Relaxed point defects in CaZn4Al10Te20 (I-4)

Each is one defect in a periodic cell, named by the atoms that it adds and removes. Nearby atoms may have rearranged, and its site needn't be the most stable one. Unless it was free, the lattice is the bulk crystal's, which may come from another functional.

Ca in place of one Te atom (Al20Ca3Te39Zn8, charge -4), relaxed in r2SCAN:
70
Lattice="0 0 11.9215 13.7148 0 0 0 13.7148 0" pbc="T T T"
Zn 5.358 11.026 0.033
Al 9.492 12.512 0.031
Al 6.84 6.905 0.117
Zn 11.863 9.392 0.13
Ca 13.659 13.006 0.405
Al 0.703 9.689 0.487
Te 0.744 4.627 1.428
Te 3.224 10.477 1.413
Te 6.22 2.138 1.506
Te 10.4 3.274 1.55
Te 7.48 11.649 1.498
Te 4.749 6.201 1.591
Te 8.883 7.523 1.607
Te 2.373 0.691 1.684
Ca 12.999 7.386 1.903
Te 11.121 13.028 1.909
Al 12.666 10.435 2.264
Al 3.892 8.423 2.795
Al 9.532 5.375 2.884
Al 6.889 0.027 2.976
Al 1.491 2.71 3.069
Te 6.012 9.273 4.088
Te 7.519 4.446 4.286
Te 1.834 7.614 4.294
Te 13.037 1.991 4.373
Te 3.517 3.613 4.445
Te 0.608 11.722 4.382
Te 4.745 13.17 4.398
Te 8.976 0.623 4.5
Te 11.517 6.165 4.504
Te 10.192 10.099 4.481
Ca 7.196 7.087 5.727
Zn 12.367 4.043 5.946
Zn 1.31 9.748 5.945
Al 5.427 11.093 5.862
Zn 4.113 1.498 5.985
Al 8.253 2.621 6.012
Al 2.665 5.624 5.951
Zn 9.599 12.132 5.974
Al 0.058 13.676 5.963
Al 10.947 8.313 6.128
Te 3.513 10.255 7.414
Te 2.054 0.814 7.512
Te 10.268 3.456 7.521
Te 0.696 4.72 7.486
Te 4.754 6.235 7.467
Te 7.425 11.66 7.504
Te 11.695 12.995 7.468
Te 6.201 2.039 7.578
Te 13.061 8.865 7.563
Te 9.216 7.478 7.94
Al 2.752 12.352 8.849
Al 10.985 1.332 8.944
Al 5.477 4.178 8.941
Al 8.213 9.652 9.041
Al 0.09 6.782 9.072
Te 0.748 11.343 10.034
Te 8.79 0.754 10.291
Te 2.171 7.58 10.337
Te 10.268 10.654 10.267
Te 4.876 13.082 10.29
Te 13.073 1.895 10.396
Te 3.413 3.366 10.36
Te 7.552 4.915 10.417
Te 6.111 8.902 10.438
Te 11.787 6.214 10.694
Al 12.367 3.959 11.81
Zn 2.808 5.553 11.772
Al 4.224 1.369 11.885
Zn 8.305 2.797 11.887

Ca in place of one Te atom (Al20Ca3Te39Zn8, charge +1, atomic moments summing to 0.4 μB), relaxed in r2SCAN:
70
Lattice="0 0 11.9215 13.7148 0 0 0 13.7148 0" pbc="T T T"
Al 4.037 1.643 0.379
Te 10.395 3.562 1.305
Te 3.399 10.038 1.388
Ca 12.822 1.65 1.459
Te 0.731 4.65 1.519
Te 4.867 6.066 1.525
Te 8.852 7.601 1.532
Te 13.028 8.726 1.538
Te 7.519 11.569 1.521
Te 6.33 2.187 1.558
Te 11.446 12.783 1.599
Ca 2.391 12.896 1.596
Al 1.954 2.351 2.577
Al 6.924 0.022 2.918
Al 9.684 5.517 2.953
Al 4.123 8.112 3.016
Al 12.278 10.788 3.002
Te 7.631 4.543 4.231
Te 6.147 9.206 4.246
Te 3.623 3.489 4.346
Te 0.724 11.695 4.286
Te 4.7 13.127 4.275
Te 9.036 0.641 4.379
Te 13.299 2.095 4.449
Te 11.774 6.216 4.394
Te 1.988 7.478 4.392
Te 10.203 10.149 4.46
Al 8.246 2.625 5.924
Zn 12.278 4.099 5.937
Al 2.608 5.377 5.916
Zn 1.493 9.608 5.929
Al 5.393 11.094 5.905
Al 0.005 13.708 5.938
Zn 4.084 1.438 5.97
Ca 6.839 6.841 6.001
Al 11.088 8.232 6.007
Zn 9.617 12.297 5.973
Te 2.006 0.72 7.519
Te 6.197 1.961 7.51
Te 10.216 3.443 7.479
Te 0.628 4.702 7.505
Te 13.114 9.081 7.482
Te 7.454 11.747 7.476
Te 11.736 12.949 7.506
Te 3.479 10.328 7.557
Te 4.438 6.101 7.653
Te 9.213 7.539 7.69
Al 0.047 6.91 8.827
Al 11.021 1.374 8.914
Al 8.258 9.654 8.908
Al 5.408 4.039 8.957
Al 2.688 12.398 9.085
Te 11.613 6.289 10.233
Te 8.876 0.643 10.291
Te 13.107 2.164 10.306
Te 7.555 4.867 10.268
Te 2.107 7.598 10.307
Te 6.132 8.874 10.281
Te 10.343 10.405 10.322
Te 3.329 3.349 10.413
Te 4.702 13.199 10.644
Te 0.693 11.876 10.756
Al 12.453 4.32 11.653
Zn 8.264 2.753 11.759
Al 1.233 9.55 11.827
Zn 5.497 10.955 11.839
Zn 2.738 5.503 11.869
Al 6.851 6.86 11.876
Zn 10.912 8.302 11.879
Al 9.488 12.33 11.873

Ca in place of one Te atom (Al20Ca3Te39Zn8, charge +3, atomic moments summing to 0.3 μB), loosely relaxed in r2SCAN:
70
Lattice="0 0 11.9215 13.7148 0 0 0 13.7148 0" pbc="T T T"
Al 4.292 1.298 0.005
Al 1.365 9.432 0.023
Zn 10.973 8.203 0.051
Al 9.448 12.398 0.21
Te 6.219 2.166 1.545
Te 0.676 4.902 1.464
Te 3.511 10.031 1.472
Te 10.406 3.354 1.556
Te 4.929 6.051 1.571
Te 8.875 7.594 1.578
Te 13.054 8.859 1.602
Te 11.547 13.126 1.633
Te 7.471 11.577 1.657
Ca 2.471 12.851 1.921
Al 9.644 5.466 2.94
Al 12.253 10.99 2.948
Al 6.865 0.069 2.966
Al 4.221 8.09 3.091
Al 1.154 3.359 3.434
Te 7.511 4.566 4.181
Te 6.257 9.137 4.327
Te 8.995 0.681 4.383
Te 12.912 2.044 4.425
Te 3.505 3.552 4.444
Te 11.723 6.277 4.391
Te 2.032 7.5 4.428
Te 10.229 10.208 4.424
Te 0.695 11.743 4.385
Te 4.685 13.133 4.37
Al 8.183 2.694 5.871
Al 5.453 11.041 5.916
Zn 9.524 12.287 5.894
Al 0.067 0.074 5.996
Zn 4.067 1.453 6.042
Zn 12.227 4.235 5.991
Al 11.128 8.313 6.014
Zn 1.476 9.589 5.975
Al 2.655 5.51 6.076
Ca 6.948 6.793 6.138
Te 10.075 3.662 7.441
Te 11.632 13.173 7.427
Te 6.199 2.002 7.507
Te 0.622 4.713 7.536
Te 3.529 10.239 7.523
Te 7.481 11.784 7.49
Te 2.031 0.754 7.604
Te 13.134 9.08 7.569
Te 4.506 6.143 7.783
Te 9.319 7.63 7.768
Al 10.929 1.661 8.84
Al 13.71 6.866 8.94
Al 8.274 9.705 8.927
Al 2.959 12.372 8.943
Al 5.419 4.026 9.038
Te 13.062 2.195 10.253
Te 7.591 4.827 10.328
Te 2.131 7.535 10.344
Te 6.188 8.84 10.301
Te 5.108 13.059 10.321
Te 8.932 0.66 10.358
Te 3.322 3.261 10.448
Te 11.605 6.175 10.381
Te 10.26 10.412 10.544
Ca 12.198 12.898 10.507
Te 1.232 11.862 10.905
Zn 5.57 10.91 11.827
Zn 8.331 2.778 11.899
Al 12.323 4.119 11.869
Zn 2.876 5.458 11.91
Al 6.91 6.839 11.906

Ca in place of one Te atom (Al20Ca3Te39Zn8, charge -1, atomic moments summing to 0.4 μB), loosely relaxed in r2SCAN:
70
Lattice="0 0 11.9215 13.7148 0 0 0 13.7148 0" pbc="T T T"
Zn 2.752 5.49 0.032
Ca 13.376 13.617 0.236
Al 7.617 13.009 0.484
Te 6.371 1.66 1.347
Te 3.426 10.45 1.386
Te 10.405 3.304 1.454
Te 8.957 7.398 1.475
Te 0.664 4.88 1.581
Te 4.849 6.175 1.6
Te 13.127 8.858 1.576
Te 2.268 0.679 1.682
Ca 8.627 10.57 1.799
Te 11.018 12.738 1.809
Al 4.096 8.401 2.836
Al 1.434 2.78 2.994
Al 9.645 5.308 2.972
Al 12.354 10.959 3.039
Al 7.197 13.215 3.133
Te 6.24 9.366 4.073
Te 7.518 4.397 4.177
Te 12.987 2.007 4.319
Te 3.517 3.539 4.413
Te 11.708 6.17 4.374
Te 2.081 7.584 4.364
Te 0.781 11.722 4.386
Te 4.825 13.137 4.446
Te 9.105 0.701 4.582
Te 10.331 10.175 4.591
Ca 6.878 6.905 5.749
Al 13.692 0.009 5.922
Zn 12.325 4.069 5.917
Al 2.712 5.531 5.943
Zn 1.43 9.64 5.938
Zn 4.112 1.444 5.99
Al 8.245 2.665 6.037
Al 5.501 11.137 5.951
Al 11.036 8.109 6.057
Zn 9.653 12.346 6.114
Te 1.969 0.759 7.473
Te 10.254 3.55 7.509
Te 0.707 4.74 7.456
Te 13.064 8.956 7.501
Te 3.53 10.228 7.47
Te 6.17 2.032 7.566
Te 4.591 6.223 7.632
Te 7.546 11.632 7.578
Te 11.773 12.995 7.601
Te 9.131 7.441 7.701
Al 2.647 12.319 8.843
Al 10.964 1.436 8.927
Al 0.053 6.846 8.926
Al 5.423 4.118 8.971
Al 8.304 9.543 9.071
Te 13.095 2.268 10.236
Te 0.59 11.431 10.211
Te 4.71 13.09 10.21
Te 8.841 0.752 10.257
Te 7.539 4.919 10.327
Te 3.357 3.388 10.429
Te 11.65 6.194 10.352
Te 2.154 7.547 10.364
Te 6.085 8.906 10.392
Te 10.084 10.461 10.698
Zn 8.321 2.817 11.744
Zn 11.106 8.349 11.811
Al 4.131 1.324 11.873
Al 12.395 4.182 11.877
Al 6.804 6.891 11.897
Al 1.403 9.581 11.876
Zn 5.826 11.213 11.917

Ca in place of one Te atom (Al20Ca3Te39Zn8, charge -3, atomic moments summing to 0.3 μB), loosely relaxed in r2SCAN:
70
Lattice="0 0 11.9215 13.7148 0 0 0 13.7148 0" pbc="T T T"
Zn 5.345 10.994 0.008
Al 9.477 12.458 0.011
Al 6.848 6.897 0.097
Zn 11.741 9.255 0.17
Al 0.72 9.713 0.364
Ca 0.015 13.149 0.354
Te 0.754 4.624 1.429
Te 3.217 10.451 1.422
Te 6.219 2.154 1.51
Te 10.399 3.292 1.527
Te 7.452 11.649 1.495
Te 4.778 6.194 1.602
Te 8.859 7.523 1.616
Te 2.411 0.729 1.712
Ca 13.088 7.386 1.869
Te 11.207 12.859 1.868
Al 12.565 10.375 2.358
Al 3.941 8.414 2.819
Al 9.533 5.38 2.888
Al 6.878 0.034 2.974
Al 1.496 2.732 3.092
Te 6.042 9.268 4.124
Te 7.518 4.45 4.279
Te 1.89 7.598 4.34
Te 13.04 1.999 4.378
Te 0.63 11.731 4.36
Te 4.737 13.161 4.403
Te 8.991 0.611 4.473
Te 3.528 3.619 4.467
Te 11.561 6.157 4.469
Te 10.22 10.11 4.488
Ca 7.09 7.028 5.787
Zn 12.369 4.047 5.949
Zn 1.312 9.757 5.933
Al 5.433 11.1 5.876
Zn 4.118 1.49 5.991
Al 8.261 2.617 5.986
Al 2.645 5.592 5.978
Zn 9.603 12.14 5.985
Al 0.058 13.673 5.954
Al 10.968 8.286 6.105
Te 3.508 10.26 7.422
Te 2.05 0.814 7.511
Te 10.26 3.469 7.511
Te 0.693 4.723 7.524
Te 4.66 6.266 7.54
Te 7.433 11.665 7.51
Te 11.695 13.013 7.468
Te 6.206 2.055 7.567
Te 13.059 8.886 7.555
Te 9.209 7.456 7.889
Al 10.989 1.349 8.937
Al 5.466 4.183 8.94
Al 2.752 12.357 8.853
Al 8.216 9.627 9.013
Al 0.081 6.819 9.069
Te 0.705 11.384 10.012
Te 8.811 0.74 10.307
Te 10.262 10.613 10.264
Te 4.859 13.083 10.303
Te 13.093 1.969 10.361
Te 3.403 3.386 10.36
Te 7.554 4.913 10.39
Te 2.133 7.621 10.417
Te 6.109 8.882 10.412
Te 11.774 6.247 10.683
Al 12.362 3.999 11.804
Zn 2.823 5.562 11.809
Al 4.231 1.396 11.88
Zn 8.292 2.807 11.881

Zn in place of one Te atom (Al20Ca2Te39Zn9, charge +2), relaxed in r2SCAN:
70
Lattice="0 0 11.9215 13.7148 0 0 0 13.7148 0" pbc="T T T"
Al 4.142 1.023 0.22
Ca 0.469 0.293 0.368
Te 3.394 10.351 1.363
Te 10.326 3.344 1.502
Te 0.616 4.801 1.466
Te 4.832 6.188 1.55
Te 8.847 7.577 1.533
Te 13.049 8.87 1.549
Te 7.597 11.587 1.501
Te 6.144 2.085 1.562
Te 11.523 13.097 1.606
Zn 3.214 13.054 2.066
Al 6.977 0.013 2.915
Al 9.585 5.444 2.914
Al 12.304 10.992 2.93
Al 4.095 8.302 2.957
Al 1.113 3.301 3.468
Te 7.492 4.535 4.226
Te 6.207 9.192 4.19
Te 0.778 11.82 4.253
Te 4.779 13.142 4.347
Te 9.029 0.672 4.407
Te 12.853 2.008 4.415
Te 3.475 3.576 4.414
Te 11.681 6.209 4.35
Te 2.007 7.535 4.375
Te 10.253 10.215 4.38
Al 8.193 2.662 5.917
Al 11.074 8.263 5.943
Zn 1.428 9.665 5.869
Al 5.462 11.017 5.89
Zn 9.615 12.285 5.935
Al 13.713 0.006 5.968
Zn 4.042 1.473 5.997
Zn 12.152 4.191 5.997
Al 2.62 5.537 6.046
Ca 6.768 6.838 6.058
Te 3.501 10.217 7.44
Te 2.001 0.738 7.519
Te 6.159 1.941 7.501
Te 10.118 3.483 7.523
Te 0.583 4.737 7.496
Te 13.086 9.044 7.461
Te 7.493 11.72 7.46
Te 11.703 12.96 7.497
Te 9.221 7.558 7.647
Te 4.443 6.034 7.837
Al 10.934 1.373 8.892
Al 13.691 6.897 8.914
Al 8.305 9.649 8.925
Al 2.776 12.299 8.892
Al 5.33 3.894 9.092
Te 13.015 2.244 10.234
Te 8.833 0.653 10.314
Te 7.49 4.792 10.331
Te 11.561 6.221 10.342
Te 6.165 8.836 10.263
Te 0.667 11.631 10.309
Te 4.92 13.03 10.264
Te 2.095 7.54 10.373
Te 10.385 10.407 10.352
Te 3.274 3.116 10.624
Al 12.23 4.163 11.823
Al 1.27 9.581 11.824
Zn 5.601 10.951 11.761
Zn 8.222 2.735 11.873
Zn 2.798 5.431 11.918
Al 6.857 6.848 11.88
Zn 10.929 8.293 11.906
Al 9.595 12.388 11.885

Zn in place of one Te atom (Al20Ca2Te39Zn9, charge -2), loosely relaxed in r2SCAN:
70
Lattice="0 0 11.9215 13.7148 0 0 0 13.7148 0" pbc="T T T"
Al 4.257 1.32 0.048
Zn 2.761 5.424 0.026
Zn 5.604 10.812 0.132
Al 9.407 12.158 0.19
Te 3.199 10.361 1.415
Zn 7.31 11.813 1.383
Te 10.375 3.35 1.509
Te 8.839 7.578 1.543
Te 6.217 2.082 1.592
Te 0.669 4.854 1.585
Te 4.842 6.187 1.561
Te 12.979 8.828 1.576
Te 2.34 0.689 1.748
Te 11.48 13.008 1.724
Al 4.071 8.382 2.849
Al 9.613 5.437 2.911
Al 1.431 2.773 3.035
Al 12.336 10.959 3.024
Al 6.889 13.528 3.014
Te 6.2 9.432 4.009
Te 7.531 4.586 4.263
Te 11.704 6.193 4.348
Te 12.994 2.024 4.386
Te 2.075 7.553 4.391
Te 0.75 11.71 4.418
Te 8.968 0.721 4.483
Te 3.499 3.531 4.484
Te 10.242 10.232 4.454
Te 4.693 13.177 4.539
Ca 6.776 7.074 5.827
Zn 12.273 4.106 5.93
Al 11.044 8.212 5.945
Zn 1.45 9.627 5.948
Al 5.48 11.125 5.911
Al 13.699 0.009 5.969
Al 8.219 2.705 5.98
Al 2.675 5.513 5.983
Zn 9.602 12.364 5.999
Zn 4.057 1.448 6.111
Te 10.192 3.556 7.507
Te 0.654 4.736 7.472
Te 13.064 8.943 7.457
Te 3.559 10.203 7.476
Te 7.532 11.656 7.533
Te 11.695 13.044 7.549
Te 1.936 0.717 7.602
Te 6.207 2.017 7.59
Te 9.177 7.484 7.621
Te 4.552 6.158 7.682
Al 10.915 1.461 8.936
Al 13.7 6.837 8.926
Al 2.78 12.285 8.922
Al 5.454 4.08 9.022
Al 8.324 9.574 8.986
Te 0.641 11.308 10.107
Te 13.05 2.376 10.182
Te 6.154 8.755 10.233
Te 10.431 10.365 10.326
Te 8.94 0.596 10.405
Te 3.378 3.311 10.443
Te 7.596 4.798 10.378
Te 11.593 6.203 10.391
Te 2.097 7.479 10.368
Te 4.813 12.996 10.382
Zn 8.232 2.654 11.901
Al 12.348 4.198 11.913
Al 6.855 6.841 11.87
Zn 10.909 8.308 11.897
Al 1.264 9.466 11.881
Ca 0.048 13.682 11.85

Zn in place of one Te atom (Al20Ca2Te39Zn9, charge -4), relaxed in r2SCAN:
70
Lattice="0 0 11.9215 13.7148 0 0 0 13.7148 0" pbc="T T T"
Zn 2.741 5.378 0.034
Al 4.233 1.304 0.078
Al 1.248 9.454 0.058
Al 9.623 12.234 0.329
Zn 6.019 10.652 0.446
Te 3.293 10.278 1.438
Te 10.307 3.36 1.514
Te 4.852 6.158 1.498
Te 8.833 7.553 1.481
Te 6.167 2.172 1.595
Te 0.63 4.772 1.557
Te 12.966 8.745 1.625
Te 2.326 0.637 1.773
Zn 7.752 11.69 1.754
Te 11.778 12.808 1.787
Al 9.572 5.468 2.944
Al 3.984 8.259 2.903
Al 6.87 13.599 2.919
Al 1.376 2.713 3.041
Al 11.999 10.564 3.45
Te 9.362 10.617 3.826
Te 11.706 6.126 4.29
Te 6.053 9.121 4.254
Te 8.887 0.936 4.391
Te 12.992 1.961 4.448
Te 7.441 4.839 4.382
Te 1.966 7.518 4.424
Te 3.449 3.493 4.478
Te 0.654 11.614 4.461
Te 4.697 13.114 4.497
Al 11.483 8.682 5.386
Zn 9.414 12.435 5.727
Al 8.115 2.835 5.937
Zn 12.203 4.104 5.903
Al 5.526 11.099 5.92
Al 2.581 5.468 5.969
Zn 1.552 9.665 6.043
Al 13.696 13.621 5.996
Zn 4 1.37 6.077
Ca 6.891 7.139 6.396
Te 9.611 7.87 7.289
Te 11.554 13.008 7.415
Te 10.118 3.569 7.491
Te 0.587 4.687 7.479
Te 13.223 8.928 7.486
Te 3.658 10.214 7.54
Te 7.533 11.758 7.524
Te 6.148 2.005 7.552
Te 1.941 0.628 7.652
Te 4.404 6.089 7.735
Al 10.808 1.417 8.858
Al 13.698 6.827 8.924
Al 8.552 9.66 8.856
Al 5.353 4.017 9.021
Al 2.879 12.248 9.035
Te 12.92 2.371 10.135
Te 6.371 8.749 10.079
Te 0.714 11.3 10.163
Te 7.532 4.747 10.316
Te 11.538 6.206 10.338
Te 2.056 7.445 10.439
Te 10.526 10.434 10.389
Te 8.935 0.549 10.452
Te 3.299 3.242 10.453
Te 4.901 12.953 10.531
Ca 0.072 0.013 11.791
Al 6.874 6.834 11.794
Zn 8.215 2.628 11.893
Al 12.259 4.208 11.885
Zn 10.96 8.317 11.891

Zn in place of one Te atom (Al20Ca2Te39Zn9, charge +1, atomic moments summing to 0.4 μB), relaxed in r2SCAN:
70
Lattice="0 0 11.9215 13.7148 0 0 0 13.7148 0" pbc="T T T"
Zn 2.689 5.414 0.038
Al 4.221 1.045 0.154
Ca 0.492 0.426 0.476
Te 3.366 10.419 1.421
Te 10.352 3.368 1.487
Te 4.793 6.203 1.535
Te 8.842 7.575 1.529
Te 13.042 8.884 1.547
Te 7.582 11.599 1.507
Te 6.183 2.111 1.551
Te 0.626 4.683 1.559
Te 11.519 13.104 1.609
Zn 3.217 13.323 2.083
Al 6.973 0.026 2.92
Al 9.604 5.451 2.921
Al 4.069 8.321 2.94
Al 12.298 11.001 2.938
Al 1.328 2.607 3.088
Te 7.502 4.548 4.224
Te 6.184 9.188 4.201
Te 0.748 11.808 4.287
Te 9.026 0.676 4.412
Te 3.455 3.51 4.369
Te 11.693 6.216 4.362
Te 1.987 7.534 4.356
Te 10.247 10.22 4.392
Te 4.777 13.162 4.351
Te 12.885 2.024 4.468
Al 8.193 2.672 5.921
Zn 1.411 9.655 5.865
Al 5.437 11.02 5.887
Zn 9.627 12.298 5.949
Al 13.67 0.017 5.972
Zn 4.045 1.508 5.993
Zn 12.204 4.167 5.981
Al 2.577 5.458 5.955
Al 11.072 8.263 5.951
Ca 6.749 6.832 6.068
Te 3.481 10.227 7.444
Te 7.483 11.715 7.445
Te 1.998 0.731 7.506
Te 6.166 1.949 7.509
Te 10.132 3.489 7.507
Te 0.587 4.747 7.504
Te 13.082 9.053 7.477
Te 11.69 12.949 7.537
Te 9.205 7.57 7.654
Te 4.39 6.009 7.775
Al 10.927 1.382 8.894
Al 13.704 6.907 8.918
Al 8.284 9.659 8.936
Al 2.772 12.321 8.899
Al 5.317 3.914 9.072
Te 13.009 2.239 10.226
Te 4.958 13.01 10.23
Te 8.831 0.658 10.322
Te 7.477 4.804 10.326
Te 6.146 8.847 10.281
Te 11.582 6.221 10.353
Te 2.088 7.557 10.402
Te 10.37 10.41 10.361
Te 0.697 11.71 10.387
Te 3.285 3.125 10.619
Al 12.305 4.175 11.835
Al 1.286 9.618 11.85
Zn 5.549 10.953 11.799
Zn 8.256 2.752 11.873
Al 6.835 6.848 11.886
Zn 10.933 8.292 11.904
Al 9.592 12.395 11.9

Zn in place of one Te atom (Al20Ca2Te39Zn9, charge -1, atomic moments summing to 0.5 μB), relaxed in r2SCAN:
70
Lattice="0 0 11.9215 13.7148 0 0 0 13.7148 0" pbc="T T T"
Zn 8.254 2.672 0.015
Zn 2.756 5.424 0.032
Al 9.358 12.104 0.015
Ca 13.652 13.667 0.014
Al 4.233 1.355 0.059
Te 3.285 10.385 1.429
Zn 7.314 11.917 1.386
Te 10.399 3.335 1.52
Te 6.195 2.121 1.597
Te 0.668 4.85 1.59
Te 4.849 6.178 1.577
Te 8.888 7.57 1.553
Te 13.036 8.848 1.574
Te 2.318 0.689 1.734
Te 11.289 12.943 1.717
Al 9.644 5.422 2.925
Al 4.103 8.371 2.87
Al 1.432 2.775 3.045
Al 12.285 10.942 3.025
Al 6.768 13.591 3.048
Te 6.232 9.448 4.001
Te 7.549 4.551 4.241
Te 12.999 2.004 4.395
Te 11.727 6.19 4.362
Te 2.085 7.562 4.39
Te 0.717 11.705 4.397
Te 8.911 0.681 4.467
Te 3.506 3.549 4.48
Te 10.217 10.195 4.475
Te 4.628 13.175 4.571
Ca 6.783 7.042 5.772
Zn 12.284 4.1 5.932
Zn 1.436 9.631 5.941
Al 5.48 11.119 5.915
Al 8.218 2.686 5.975
Al 2.685 5.526 5.996
Al 11.042 8.189 5.971
Zn 9.605 12.345 5.991
Al 13.711 13.711 5.979
Zn 4.048 1.495 6.12
Te 10.195 3.535 7.496
Te 0.665 4.736 7.48
Te 13.068 8.945 7.472
Te 3.561 10.189 7.476
Te 7.532 11.654 7.535
Te 11.695 13.023 7.543
Te 1.956 0.709 7.616
Te 6.203 2.026 7.588
Te 9.151 7.45 7.624
Te 4.577 6.18 7.685
Al 10.924 1.444 8.925
Al 0.002 6.837 8.936
Al 2.809 12.274 8.92
Al 5.459 4.093 9.023
Al 8.333 9.561 8.953
Te 0.677 11.35 10.139
Te 13.053 2.343 10.187
Te 6.188 8.812 10.317
Te 10.458 10.324 10.289
Te 8.91 0.616 10.384
Te 3.372 3.323 10.432
Te 7.598 4.804 10.396
Te 11.602 6.185 10.38
Te 2.121 7.487 10.375
Te 4.875 13.046 10.367
Al 12.361 4.183 11.907
Al 6.879 6.831 11.917
Zn 10.969 8.278 11.901
Al 1.322 9.494 11.874
Zn 5.537 10.894 11.9

Al in place of one Te atom (Al21Ca2Te39Zn8, charge +1), relaxed in r2SCAN:
70
Lattice="0 0 11.9215 13.7148 0 0 0 13.7148 0" pbc="T T T"
Zn 2.737 5.35 0.037
Al 4.249 1.04 0.075
Ca 0.461 0.452 0.404
Te 3.334 10.429 1.441
Te 6.2 2.149 1.491
Te 10.365 3.348 1.491
Te 4.811 6.176 1.548
Te 8.845 7.574 1.546
Te 13.033 8.875 1.534
Te 7.571 11.622 1.496
Te 0.727 4.422 1.551
Te 11.527 13.098 1.6
Al 3.02 0.461 2.386
Al 6.99 0.077 2.865
Al 9.624 5.442 2.914
Al 4.031 8.32 2.885
Al 12.292 10.987 2.932
Al 1.413 2.427 3.258
Te 6.141 9.232 4.144
Te 7.515 4.536 4.202
Te 1.963 7.529 4.332
Te 0.721 11.783 4.314
Te 4.763 13.293 4.318
Te 9.028 0.677 4.401
Te 11.708 6.206 4.363
Te 10.239 10.201 4.384
Te 12.879 2.005 4.509
Te 3.478 3.581 4.45
Al 8.21 2.679 5.912
Zn 1.37 9.624 5.86
Al 5.382 11.014 5.857
Zn 9.609 12.28 5.924
Zn 12.221 4.165 5.994
Al 2.592 5.538 6
Ca 6.773 6.872 5.978
Al 11.064 8.248 5.956
Al 13.646 13.696 5.997
Zn 4.049 1.583 6.069
Te 3.451 10.22 7.423
Te 7.447 11.708 7.4
Te 1.983 0.716 7.514
Te 6.202 1.976 7.532
Te 10.138 3.489 7.507
Te 0.611 4.744 7.519
Te 13.063 9.032 7.496
Te 11.658 12.913 7.543
Te 9.188 7.557 7.656
Te 4.451 6.096 7.762
Al 10.911 1.363 8.868
Al 13.7 6.887 8.937
Al 8.25 9.653 8.927
Al 2.766 12.311 8.9
Al 5.37 3.982 9.04
Te 13.006 2.233 10.167
Te 4.971 12.98 10.195
Te 8.827 0.665 10.317
Te 7.525 4.858 10.307
Te 6.13 8.854 10.303
Te 10.341 10.405 10.35
Te 11.602 6.19 10.395
Te 2.075 7.513 10.435
Te 0.695 11.691 10.381
Te 3.345 3.139 10.526
Zn 8.294 2.802 11.829
Zn 5.496 10.952 11.827
Al 12.338 4.12 11.851
Al 6.838 6.857 11.896
Zn 10.92 8.29 11.903
Al 1.304 9.602 11.861
Al 9.59 12.399 11.892

Al in place of one Te atom (Al21Ca2Te39Zn8, charge +3), relaxed in r2SCAN:
70
Lattice="0 0 11.9215 13.7148 0 0 0 13.7148 0" pbc="T T T"
Zn 8.315 2.752 0.03
Zn 10.995 8.293 0.01
Ca 0.081 0.144 0.063
Al 4.247 1.278 0.119
Te 6.45 1.578 1.526
Te 10.381 3.532 1.502
Te 4.815 6.144 1.548
Te 3.252 10.407 1.519
Te 0.664 4.887 1.569
Te 8.782 7.848 1.556
Te 13.01 8.889 1.591
Te 11.261 13.119 1.699
Te 2.404 0.676 1.864
Al 4.004 8.263 2.847
Al 7.973 10.468 2.94
Al 12.289 11.008 2.941
Al 1.453 2.826 3.029
Al 9.569 5.563 2.968
Al 7.091 13.205 3.082
Te 7.451 4.474 4.035
Te 12.99 2.063 4.33
Te 11.687 6.274 4.332
Te 0.669 11.749 4.34
Te 9.057 0.652 4.43
Te 3.536 3.58 4.446
Te 2.018 7.54 4.393
Te 6.096 9.116 4.355
Te 4.808 13.008 4.414
Te 10.23 10.325 4.536
Al 8.185 2.699 5.848
Al 0.007 0.077 5.904
Zn 4.136 1.451 5.947
Zn 12.286 4.148 5.873
Zn 1.367 9.649 5.877
Al 2.654 5.502 6.01
Ca 6.815 6.608 6.034
Al 11.011 8.166 6.013
Al 5.43 11.107 6.043
Zn 9.622 12.476 6.131
Te 10.14 3.605 7.363
Te 2.028 0.753 7.46
Te 6.212 2.057 7.507
Te 0.6 4.784 7.472
Te 13.012 9.049 7.454
Te 3.451 10.195 7.485
Te 7.49 11.774 7.561
Te 11.768 13.08 7.556
Te 9.132 7.543 7.697
Te 4.438 6.189 7.805
Al 10.976 1.564 8.784
Al 2.698 12.324 8.84
Al 13.669 6.915 8.904
Al 8.235 9.675 8.909
Al 5.417 4.084 9.034
Te 8.882 0.754 10.213
Te 13.034 2.409 10.152
Te 0.611 11.458 10.198
Te 6.127 8.83 10.266
Te 10.387 10.316 10.292
Te 4.815 13.047 10.283
Te 7.571 4.844 10.421
Te 11.55 6.248 10.36
Te 2.066 7.54 10.381
Te 3.408 3.251 10.505
Al 10.085 12.556 11.441
Zn 4.883 10.75 11.467
Al 12.374 4.266 11.87
Zn 2.713 5.424 11.905
Al 6.786 6.885 11.913
Al 1.275 9.549 11.861
